Relaxed structures from a DFT study of the reaction N-MoF5* + N2H4 → N-MoF4(NHNH2)* + HF (co-reactant's ligand exchange; following N-H* + MoF6 → N-MoF5* + HF; the grafted Mo is bonded to one N of the surface; one surface proton has also moved) on β-Si3N4(0001) with 6.0 NH2 and 6.0 NH per nm²

They can include metastable forms and reference structures, such as a clean host or a free molecule. Learned potentials proposed many of the starting structures, and made any amorphous part.

A slab (F4H47MoN71Si45), relaxed in r2SCAN+rVV10 with the first 60 atoms held:
168
Lattice="13.1581 0 0 -6.5791 11.3953 0 0 0 25" pbc="T T F"
H 10.907 0.976 6
H 6.859 1.361 6
H 1.971 1.461 6
H 4.328 4.775 6
H 0.28 5.159 6
H 8.55 5.26 6
H -2.251 8.573 6
H 6.859 8.958 6
H 1.971 9.058 6
H 4.546 1.866 6.36
H -0.657 2.727 6.36
H 9.269 3.005 6.359
H -2.033 5.664 6.36
H 5.922 6.525 6.36
H 2.689 6.803 6.359
H 4.546 9.463 6.36
H -0.657 10.323 6.36
H -3.89 10.602 6.359
N 8.772 0 7.197
Si 10.487 0.212 7.197
Si 7.731 1.379 7.197
Si 1.52 2.207 7.197
N -0.203 2.392 7.197
N 4.609 2.426 7.197
N 8.752 2.779 7.197
N 2.193 3.798 7.197
Si 3.908 4.011 7.197
Si 1.152 5.177 7.197
Si 8.099 6.006 7.197
N -1.97 6.225 7.197
N 6.376 6.191 7.197
N 2.173 6.577 7.197
N -4.386 7.597 7.197
Si -2.672 7.809 7.197
Si 7.731 8.975 7.197
Si 1.52 9.804 7.197
N -0.203 9.989 7.197
N 4.609 10.023 7.197
N -4.406 10.375 7.197
N 4.386 0 8.649
N 10.985 1.02 8.649
N 1.97 1.372 8.649
N 6.783 1.406 8.649
Si 5.059 1.591 8.649
Si -1.152 2.42 8.649
Si 9.251 3.586 8.649
N -2.193 3.799 8.649
N 4.406 4.818 8.649
N 0.203 5.205 8.649
N 8.549 5.171 8.649
Si -1.52 5.389 8.649
Si 5.427 6.218 8.649
Si 2.672 7.384 8.649
N 4.386 7.597 8.649
N -2.173 8.617 8.649
N 1.97 8.969 8.649
N 6.782 9.003 8.649
Si 5.059 9.188 8.649
Si -1.152 10.017 8.649
Si -3.908 11.183 8.649
Si 10.494 0.202 10.105
Si 7.741 1.392 10.103
Si 1.504 2.206 10.1
N -0.219 2.399 10.094
N 4.62 2.418 10.095
N 8.759 2.795 10.096
N 2.188 3.8 10.123
Si 3.91 3.999 10.104
Si 1.152 5.18 10.097
Si 8.088 6.007 10.104
N -1.962 6.215 10.09
N 6.36 6.183 10.096
N 2.186 6.582 10.1
N -4.385 7.597 10.12
Si -2.668 7.801 10.102
Si 7.74 8.987 10.11
Si 1.5 9.809 10.096
N -0.22 9.983 10.097
N 4.616 10.008 10.099
N -4.395 10.389 10.093
N 2.193 11.391 10.126
N 1.963 1.383 11.549
Si 2.71 7.434 11.5
N 10.98 1.013 11.552
N 6.802 1.418 11.555
Si 5.086 1.582 11.55
Si -1.171 2.411 11.553
Si 9.236 3.608 11.564
N 10.96 3.804 11.646
N 4.376 4.816 11.565
N 0.208 5.241 11.555
N 8.521 5.181 11.562
Si -1.527 5.393 11.555
Si 5.421 6.197 11.555
N 4.401 7.599 11.631
N -2.166 8.596 11.557
N 1.937 8.958 11.559
N 6.809 9.014 11.566
Si 5.1 9.198 11.564
Si -1.163 9.998 11.564
Si -3.904 11.202 11.552
N -2.183 11.393 11.641
N -0.145 2.439 12.92
N 4.59 2.447 12.931
N 8.744 2.742 12.949
N 6.405 6.211 12.946
N -2.039 6.254 12.936
N 4.561 10.062 12.919
N -4.401 10.348 12.932
Si 10.489 0.237 13.033
Si 7.721 1.379 13.03
Si 1.546 2.201 13.019
Si 3.919 4.001 13.042
Si 1.093 5.08 13.018
Si 8.102 6.018 13.031
N 2.198 6.544 12.994
Si -2.707 7.831 13.022
Si 1.549 9.84 13.012
N -0.15 10.011 12.95
N 2.203 3.803 13.139
Si 7.73 8.993 13.063
N 8.777 0.018 13.15
N 8.752 7.604 13.153
H 3.054 6.323 13.535
H 9.491 2.698 13.644
H -2.485 5.624 13.606
H 1.764 7.257 13.609
H -0.498 10.711 13.608
H 4.232 1.822 13.651
H -0.522 3.021 13.665
H 5.95 6.731 13.692
H -3.682 10.356 13.652
H 4.53 9.506 13.767
N 10.92 1.14 14.433
N 6.736 1.27 14.442
N 2.105 1.413 14.438
N 0.14 5.149 14.424
N 8.674 5.207 14.438
H -0.609 5.829 14.425
N -2.266 8.717 14.433
N 2.044 8.935 14.407
N 4.306 4.82 14.472
H 1.783 0.48 14.648
H 11.907 1.321 14.553
H 6.104 2.031 14.646
H 8.366 4.261 14.611
H -1.283 8.807 14.641
N 6.923 9.145 14.556
H 5.22 5.175 14.687
H 6.368 9.978 14.702
F 4.465 7.618 15.034
H 6.429 8.382 14.998
H 3.626 5.082 15.171
H 10.569 0.679 15.267
H 7.231 0.979 15.276
H 2.129 1.991 15.267
H 0.681 5.216 15.279
H 8.655 5.761 15.283
H -2.805 8.487 15.257
H 0.23 10.038 15.688
F 2.256 6.606 15.894
Mo 2.887 8.448 15.888
F 4.043 9.994 15.892
N 0.465 10.13 16.67
N 1.496 9.258 16.969
H -0.356 9.955 17.242
F 3.582 8.084 17.659
H 1.653 9.23 17.972

A slab (F4H47MoN71Si45), relaxed in r2SCAN+rVV10 with the first 60 atoms held:
168
Lattice="13.1581 0 0 -6.5791 11.3953 0 0 0 25" pbc="T T F"
H 10.907 0.976 6
H 6.859 1.361 6
H 1.971 1.461 6
H 4.328 4.775 6
H 0.28 5.159 6
H 8.55 5.26 6
H -2.251 8.573 6
H 6.859 8.958 6
H 1.971 9.058 6
H 4.546 1.866 6.36
H -0.657 2.727 6.36
H 9.269 3.005 6.359
H -2.033 5.664 6.36
H 5.922 6.525 6.36
H 2.689 6.803 6.359
H 4.546 9.463 6.36
H -0.657 10.323 6.36
H -3.89 10.602 6.359
N 8.772 0 7.197
Si 10.487 0.212 7.197
Si 7.731 1.379 7.197
Si 1.52 2.207 7.197
N -0.203 2.392 7.197
N 4.609 2.426 7.197
N 8.752 2.779 7.197
N 2.193 3.798 7.197
Si 3.908 4.011 7.197
Si 1.152 5.177 7.197
Si 8.099 6.006 7.197
N -1.97 6.225 7.197
N 6.376 6.191 7.197
N 2.173 6.577 7.197
N -4.386 7.597 7.197
Si -2.672 7.809 7.197
Si 7.731 8.975 7.197
Si 1.52 9.804 7.197
N -0.203 9.989 7.197
N 4.609 10.023 7.197
N -4.406 10.375 7.197
N 4.386 0 8.649
N 10.985 1.02 8.649
N 1.97 1.372 8.649
N 6.783 1.406 8.649
Si 5.059 1.591 8.649
Si -1.152 2.42 8.649
Si 9.251 3.586 8.649
N -2.193 3.799 8.649
N 4.406 4.818 8.649
N 0.203 5.205 8.649
N 8.549 5.171 8.649
Si -1.52 5.389 8.649
Si 5.427 6.218 8.649
Si 2.672 7.384 8.649
N 4.386 7.597 8.649
N -2.173 8.617 8.649
N 1.97 8.969 8.649
N 6.782 9.003 8.649
Si 5.059 9.188 8.649
Si -1.152 10.017 8.649
Si -3.908 11.183 8.649
Si 10.499 0.2 10.11
Si 7.74 1.391 10.108
Si 1.501 2.208 10.1
N -0.223 2.395 10.098
N 4.626 2.42 10.097
N 8.76 2.794 10.096
N 2.189 3.8 10.122
Si 3.912 3.998 10.101
Si 1.154 5.18 10.098
Si 8.09 6.007 10.103
N -1.962 6.215 10.092
N 6.363 6.182 10.092
N 2.189 6.58 10.097
N 8.77 7.597 10.119
Si -2.672 7.801 10.103
Si 7.738 8.988 10.109
Si 1.503 9.812 10.091
N -0.218 9.991 10.095
N 4.62 10.007 10.101
N -4.402 10.393 10.093
N 2.197 11.393 10.13
Si 2.713 7.434 11.496
N 1.949 8.963 11.543
Si -1.183 10.012 11.543
Si -3.912 11.212 11.548
N 4.382 0.012 11.63
N 10.99 0.993 11.572
N 1.955 1.391 11.552
N 6.807 1.411 11.564
Si 5.092 1.588 11.559
Si -1.171 2.406 11.562
Si 9.237 3.603 11.564
N 10.961 3.8 11.649
N 4.385 4.816 11.557
N 0.212 5.24 11.558
N 8.53 5.182 11.559
Si -1.522 5.39 11.554
Si 5.428 6.196 11.55
N 4.406 7.594 11.63
N -2.183 8.606 11.554
N 6.81 9.019 11.57
Si 5.098 9.193 11.568
N -0.142 2.454 12.927
N 4.59 2.46 12.94
N 8.743 2.729 12.941
N 6.425 6.217 12.933
N -2.023 6.258 12.935
N -0.166 10.013 12.904
N 4.539 10.025 12.94
N -4.403 10.352 12.929
Si 1.549 2.216 13.021
Si 3.922 4.018 13.036
Si 1.1 5.099 13.024
Si 8.122 6.02 13.029
N 2.207 6.551 12.988
Si -2.687 7.834 13.031
Si 1.516 9.819 12.996
Si 10.488 0.21 13.05
Si 7.725 1.365 13.054
N 2.209 3.816 13.144
Si 7.739 8.989 13.059
N -4.39 7.609 13.161
N 2.193 11.383 13.181
H 3.063 6.317 13.528
H -2.453 5.63 13.616
H 1.783 7.278 13.607
H 4.227 1.837 13.659
H 9.467 2.722 13.658
H -0.512 3.055 13.66
H 5.985 6.759 13.671
H -3.715 10.42 13.672
H 4.416 9.415 13.75
H -0.684 10.178 13.757
N 10.967 1.102 14.437
N 2.104 1.42 14.442
N 4.311 4.927 14.419
N 0.162 5.17 14.441
N 8.682 5.204 14.435
N 1.836 8.864 14.384
H 11.948 1.336 14.491
H -0.584 5.851 14.459
N -2.207 8.684 14.461
N 6.894 1.445 14.552
H 8.365 4.266 14.63
N 6.926 9.133 14.551
H 1.739 0.504 14.66
H 6.201 2.172 14.661
H 5.254 5.177 14.661
H 6.279 9.902 14.65
H -1.28 8.52 14.835
H 6.57 0.598 14.995
H 6.544 8.348 15.059
H 3.662 5.092 15.178
H -2.881 8.614 15.213
H 10.652 0.762 15.339
H 2.12 2.006 15.266
H 0.717 5.242 15.288
H 8.726 5.763 15.276
F 4.268 8.15 15.262
H 2.237 11.046 15.541
F 2.393 6.508 15.942
Mo 2.465 8.469 15.989
N 2.587 10.407 16.251
F 0.81 8.261 16.903
N 3.194 11.136 17.259
H 9.144 0.45 17.624
F 3.396 8.542 17.689
H 3.469 10.484 17.988

A slab (F4H47MoN71Si45), relaxed in r2SCAN+rVV10 with the first 60 atoms held:
168
Lattice="13.1581 0 0 -6.5791 11.3953 0 0 0 25" pbc="T T F"
H 10.907 0.976 6
H 6.859 1.361 6
H 1.971 1.461 6
H 4.328 4.775 6
H 0.28 5.159 6
H 8.55 5.26 6
H -2.251 8.573 6
H 6.859 8.958 6
H 1.971 9.058 6
H 4.546 1.866 6.36
H -0.657 2.727 6.36
H 9.268 3.005 6.359
H -2.033 5.664 6.36
H 5.922 6.525 6.36
H 2.69 6.803 6.359
H 4.546 9.463 6.36
H -0.657 10.323 6.36
H -3.89 10.602 6.359
N 8.772 0 7.197
Si 10.487 0.212 7.197
Si 7.731 1.378 7.197
Si 1.52 2.207 7.197
N -0.203 2.392 7.197
N 4.609 2.426 7.197
N 8.752 2.779 7.197
N 2.193 3.798 7.197
Si 3.908 4.011 7.197
Si 1.152 5.177 7.197
Si 8.099 6.006 7.197
N -1.97 6.225 7.197
N 6.376 6.19 7.197
N 2.173 6.577 7.197
N -4.386 7.597 7.197
Si -2.672 7.809 7.197
Si 7.731 8.975 7.197
Si 1.52 9.804 7.197
N -0.203 9.989 7.197
N 4.609 10.023 7.197
N -4.406 10.375 7.197
N 4.386 0 8.649
N 10.985 1.02 8.649
N 1.97 1.372 8.649
N 6.782 1.406 8.649
Si 5.059 1.591 8.649
Si -1.152 2.42 8.649
Si 9.251 3.586 8.649
N -2.193 3.798 8.649
N 4.406 4.818 8.649
N 0.203 5.205 8.649
N 8.549 5.171 8.649
Si -1.52 5.39 8.649
Si 5.427 6.218 8.649
Si 2.672 7.384 8.649
N 4.386 7.597 8.649
N -2.173 8.617 8.649
N 1.97 8.969 8.649
N 6.782 9.003 8.649
Si 5.059 9.188 8.649
Si -1.152 10.017 8.649
Si -3.908 11.183 8.649
Si 10.495 0.202 10.106
Si 7.741 1.391 10.103
Si 1.504 2.207 10.1
N -0.22 2.399 10.095
N 4.62 2.418 10.096
N 8.76 2.795 10.097
N 2.188 3.8 10.123
Si 3.91 3.999 10.104
Si 1.152 5.18 10.098
Si 8.089 6.007 10.104
N -1.963 6.215 10.091
N 6.361 6.183 10.095
N 2.187 6.581 10.099
N -4.385 7.597 10.12
Si -2.668 7.802 10.103
Si 7.739 8.987 10.11
Si 1.5 9.809 10.097
N -0.22 9.985 10.097
N 4.616 10.007 10.1
N -4.397 10.39 10.093
N 2.194 11.391 10.126
N 1.962 1.384 11.549
Si 2.71 7.434 11.499
N 4.394 0.001 11.64
N 10.984 1.008 11.556
N 6.802 1.419 11.555
Si 5.086 1.583 11.552
Si -1.17 2.41 11.556
Si 9.237 3.607 11.564
N 10.96 3.803 11.646
N 4.379 4.815 11.564
N 0.208 5.24 11.556
N 8.521 5.181 11.562
Si -1.526 5.393 11.556
Si 5.422 6.197 11.554
N 4.401 7.597 11.63
N -2.167 8.598 11.556
N 1.936 8.958 11.56
N 6.809 9.015 11.568
Si 5.099 9.196 11.565
Si -1.165 10.001 11.562
Si -3.905 11.204 11.551
N -0.145 2.441 12.922
N 4.593 2.449 12.935
N 8.748 2.737 12.947
N 6.409 6.216 12.944
N -2.038 6.256 12.935
N -0.154 10.013 12.945
N 4.556 10.052 12.926
N -4.401 10.351 12.931
Si 10.49 0.23 13.037
Si 7.723 1.373 13.026
Si 1.547 2.202 13.02
Si 3.921 4.003 13.041
Si 1.094 5.082 13.018
Si 8.106 6.021 13.03
N 2.2 6.543 12.991
Si -2.702 7.835 13.025
Si 1.541 9.837 13.014
N 2.205 3.804 13.141
Si 7.732 8.995 13.063
N 8.778 0.012 13.151
N 8.756 7.606 13.155
H 3.055 6.317 13.531
H 9.495 2.692 13.642
H -2.48 5.628 13.608
H 1.766 7.257 13.606
H -3.677 10.352 13.647
H -0.505 10.679 13.634
H 4.23 1.823 13.652
H -0.52 3.028 13.664
H 5.958 6.745 13.686
H 4.512 9.483 13.766
N 10.923 1.128 14.438
N 6.745 1.272 14.446
N 2.107 1.413 14.438
N 0.142 5.153 14.425
N 8.676 5.206 14.436
H -0.604 5.836 14.43
N -2.265 8.728 14.429
N 2.003 8.922 14.412
H 11.909 1.324 14.547
N 4.308 4.846 14.459
H 1.791 0.477 14.644
H 6.12 2.039 14.65
H 8.369 4.26 14.605
H -1.288 8.869 14.633
N 6.927 9.153 14.557
H 5.226 5.19 14.674
H 6.371 9.987 14.69
F 4.454 7.699 15.044
H 6.43 8.394 15.003
H 3.635 5.083 15.173
H 10.59 0.648 15.27
H 7.277 1.016 15.268
H 2.124 1.989 15.269
H 0.685 5.214 15.28
H 8.663 5.757 15.283
H -2.805 8.519 15.257
F 2.299 6.559 15.891
Mo 2.829 8.43 15.894
F 3.889 10.048 15.965
H 0.525 9.447 16.639
N 1.371 9.05 17.029
F 3.622 8.08 17.652
N 1.221 8.888 18.39
H 2.119 8.589 18.76
H 0.905 9.745 18.833

A slab (F4H47MoN71Si45), relaxed in r2SCAN+rVV10 with the first 60 atoms held:
168
Lattice="13.1581 0 0 -6.5791 11.3953 0 0 0 25" pbc="T T F"
H 10.907 0.976 6
H 6.859 1.361 6
H 1.971 1.461 6
H 4.328 4.775 6
H 0.28 5.159 6
H 8.55 5.26 6
H -2.251 8.573 6
H 6.859 8.958 6
H 1.971 9.058 6
H 4.546 1.866 6.36
H -0.657 2.727 6.36
H 9.268 3.005 6.359
H -2.033 5.664 6.36
H 5.922 6.525 6.36
H 2.69 6.803 6.359
H 4.546 9.463 6.36
H -0.657 10.323 6.36
H -3.89 10.602 6.359
N 8.772 0 7.197
Si 10.487 0.212 7.197
Si 7.731 1.378 7.197
Si 1.52 2.207 7.197
N -0.203 2.392 7.197
N 4.609 2.426 7.197
N 8.752 2.779 7.197
N 2.193 3.798 7.197
Si 3.908 4.011 7.197
Si 1.152 5.177 7.197
Si 8.099 6.006 7.197
N -1.97 6.225 7.197
N 6.376 6.19 7.197
N 2.173 6.577 7.197
N -4.386 7.597 7.197
Si -2.672 7.809 7.197
Si 7.731 8.975 7.197
Si 1.52 9.804 7.197
N -0.203 9.989 7.197
N 4.609 10.023 7.197
N -4.406 10.375 7.197
N 4.386 0 8.649
N 10.985 1.02 8.649
N 1.97 1.372 8.649
N 6.782 1.406 8.649
Si 5.059 1.591 8.649
Si -1.152 2.42 8.649
Si 9.251 3.586 8.649
N -2.193 3.798 8.649
N 4.406 4.818 8.649
N 0.203 5.205 8.649
N 8.549 5.171 8.649
Si -1.52 5.39 8.649
Si 5.427 6.218 8.649
Si 2.672 7.384 8.649
N 4.386 7.597 8.649
N -2.173 8.617 8.649
N 1.97 8.969 8.649
N 6.782 9.003 8.649
Si 5.059 9.188 8.649
Si -1.152 10.017 8.649
Si -3.908 11.183 8.649
N 8.775 -0.001 10.119
Si 10.496 0.201 10.105
Si 7.738 1.39 10.104
Si 1.503 2.206 10.102
N -0.221 2.397 10.098
N 4.621 2.418 10.097
N 8.759 2.792 10.097
N 2.19 3.798 10.123
Si 3.912 3.998 10.101
Si 1.154 5.177 10.1
Si 8.091 6.008 10.103
N -1.962 6.216 10.093
N 6.364 6.184 10.091
N 2.191 6.577 10.097
N -4.388 7.599 10.123
Si -2.669 7.804 10.109
Si 7.738 8.989 10.106
Si 1.503 9.813 10.087
N -0.219 9.994 10.1
N 4.619 10.007 10.101
N -4.402 10.393 10.097
Si 2.712 7.431 11.497
N 1.966 8.967 11.528
N 4.376 0.009 11.642
N 10.993 0.997 11.562
N 1.952 1.387 11.557
N 6.797 1.406 11.554
Si 5.082 1.589 11.56
Si -1.167 2.406 11.563
Si 9.238 3.601 11.564
N 4.386 4.818 11.553
N 0.211 5.232 11.557
N 8.54 5.182 11.555
Si -1.522 5.387 11.555
Si 5.435 6.195 11.555
N 4.408 7.594 11.644
N -2.182 8.607 11.564
N 6.804 9.023 11.564
Si 5.092 9.193 11.567
Si -1.177 10.012 11.557
Si -3.919 11.207 11.559
N 10.961 3.797 11.651
N -0.15 2.431 12.938
N 4.584 2.468 12.939
N 8.728 2.737 12.945
N 6.437 6.211 12.933
N -2.012 6.256 12.936
N -0.156 10.005 12.92
N 4.557 10.042 12.946
N -4.422 10.342 12.945
Si 10.476 0.223 13.031
Si 7.715 1.364 13.039
Si 1.544 2.215 13.025
Si 3.914 4.026 13.03
Si 1.09 5.103 13.031
Si 8.134 6.015 13.026
N 2.199 6.553 12.987
Si -2.675 7.828 13.043
Si 7.721 8.968 13.045
Si 1.531 9.824 12.98
N 2.202 3.817 13.145
N 2.19 11.393 13.13
N -4.381 7.611 13.169
H 3.055 6.294 13.523
H -2.414 5.628 13.633
H 6.09 6.886 13.614
H 1.802 7.288 13.614
H 4.24 1.847 13.668
H 9.459 2.72 13.655
H -0.532 3.012 13.681
H 4.285 9.428 13.711
H -3.721 10.411 13.676
H -0.687 9.941 13.783
N 1.964 8.901 14.346
N 10.895 1.109 14.446
N 2.105 1.416 14.444
N 4.293 4.979 14.391
N 8.704 5.202 14.43
N 6.882 1.433 14.542
N 0.166 5.168 14.456
H -0.538 5.892 14.508
N -2.174 8.655 14.477
N 6.756 8.87 14.452
H 11.877 1.255 14.632
H 8.382 4.269 14.635
H 5.231 5.286 14.585
H 1.718 0.51 14.661
H 6.324 2.266 14.683
H 6.03 9.515 14.713
H 6.321 0.635 14.811
H -1.299 8.387 14.929
H 3.675 5.08 15.185
H -2.885 8.697 15.195
H 10.428 0.775 15.28
H 2.137 2.001 15.269
H 0.745 5.231 15.289
H 8.771 5.763 15.267
H 7.118 8.383 15.257
H 1.602 11.083 15.687
F 2.392 6.57 15.95
Mo 2.071 8.501 16.067
F 3.998 8.605 16.143
F 0.208 7.938 16.183
N 1.73 10.4 16.432
N 1.439 11.003 17.632
H 8.433 0.529 17.711
F 2.069 8.498 18.006
H 1.71 10.38 18.386
